Relaxed structures from a DFT study of the gas-phase ligand exchange Ga(CH3)3 + AlCl3 → Ga(CH3)2Cl + Al(CH3)Cl2

They can include metastable forms and fragments. Learned potentials proposed many of the starting structures.

A free molecule (3 C, 1 Ga and 9 H atoms, singlet), relaxed in ωB97X-D3(BJ):
13
pbc="F F F"
Ga 0 0 -0.003
C 0.331 -1.942 -0.104
H 1.384 -2.212 0.072
H 0.029 -2.338 -1.088
H -0.285 -2.467 0.646
C -1.784 0.721 -0.436
H -2.507 -0.055 -0.729
H -2.195 1.267 0.43
H -1.71 1.452 -1.259
C 1.452 1.221 0.537
H 2.278 1.17 -0.193
H 1.13 2.27 0.617
H 1.875 0.912 1.508

A free molecule (2 C, 1 Cl, 1 Ga and 6 H atoms, singlet), relaxed in ωB97X-D3(BJ):
10
pbc="F F F"
Ga -0.279 0.338 0.216
C 0.376 -1.033 1.44
H 1.018 -1.774 0.943
H 0.943 -0.558 2.256
H -0.478 -1.554 1.9
C -0.038 0.631 -1.698
H 0.616 -0.121 -2.163
H -1.018 0.61 -2.2
H 0.392 1.631 -1.866
Cl -1.531 1.83 1.173

The products' complex (1 Al, 3 C, 3 Cl, 1 Ga and 9 H atoms, singlet), relaxed in ωB97X-D3(BJ):
17
pbc="F F F"
Ga 0.556 1.011 -0.646
C 2.042 0.859 0.602
H 1.852 0.045 1.316
H 2.174 1.795 1.167
H 2.981 0.643 0.068
C -0.919 -2.354 1.787
H 0.063 -2.013 2.154
H -1.636 -2.276 2.621
H -0.828 -3.422 1.526
C 0.041 2.104 -2.17
H -0.028 3.165 -1.883
H 0.779 2.014 -2.982
H -0.938 1.778 -2.548
Al -1.502 -1.315 0.269
Cl -3.336 -1.676 -0.699
Cl -1.403 0.889 0.732
Cl 0.102 -1.248 -1.314

An intermediate (1 Al, 3 C, 3 Cl, 1 Ga and 9 H atoms, singlet), relaxed in ωB97X-D3(BJ):
17
pbc="F F F"
Ga -0.662 -0.371 -0.138
C -0.099 -2.16 -0.668
H 0.889 -2.126 -1.148
H -0.818 -2.589 -1.382
H -0.043 -2.83 0.205
C -2.204 0.402 0.768
H -2.251 0.069 1.816
H -2.149 1.5 0.753
H -3.138 0.096 0.272
C 1.017 0.623 0.96
H 2.111 0.763 1.086
H 0.53 1.421 1.536
H 0.888 -0.334 1.496
Al 1.469 1.252 -0.936
Cl -0.374 0.949 -2.132
Cl 2.984 0.027 -1.73
Cl 1.85 3.308 -0.757
